Relaxed crystal structures

Al2SiTe (I-42d), relaxed in HSE06+D3:
{"group": "I-42d", "cell": {"a": 5.871, "c": 11.763}, "sites": [["Al", "8d", 0.2058, 0.25, 0.125], ["Si", "4a", 0, 0, 0], ["Te", "4b", 0, 0, 0.5]]}

Al2GeTe (I-42d), relaxed in HSE06+D3:
{"group": "I-42d", "cell": {"a": 5.902, "c": 11.815}, "sites": [["Al", "8d", 0.209, 0.25, 0.125], ["Ge", "4a", 0, 0, 0], ["Te", "4b", 0, 0, 0.5]]}

Ga2GeTe (I-42d), relaxed in HSE06+D3:
{"group": "I-42d", "cell": {"a": 5.888, "c": 11.812}, "sites": [["Ga", "8d", 0.2074, 0.25, 0.125], ["Ge", "4a", 0, 0, 0], ["Te", "4b", 0, 0, 0.5]]}

Al2SnTe (I-42d), relaxed in HSE06+D3:
{"group": "I-42d", "cell": {"a": 6.132, "c": 12.326}, "sites": [["Al", "8d", 0.2349, 0.25, 0.125], ["Sn", "4a", 0, 0, 0], ["Te", "4b", 0, 0, 0.5]]}

Ga2SiTe (I-42d), relaxed in HSE06+D3:
{"group": "I-42d", "cell": {"a": 5.836, "c": 11.699}, "sites": [["Ga", "8d", 0.2017, 0.25, 0.125], ["Si", "4a", 0, 0, 0], ["Te", "4b", 0, 0, 0.5]]}

In2SnTe (I-42d), relaxed in HSE06+D3:
{"group": "I-42d", "cell": {"a": 6.489, "c": 13.164}, "sites": [["In", "8d", 0.2306, 0.25, 0.125], ["Sn", "4a", 0, 0, 0], ["Te", "4b", 0, 0, 0.5]]}
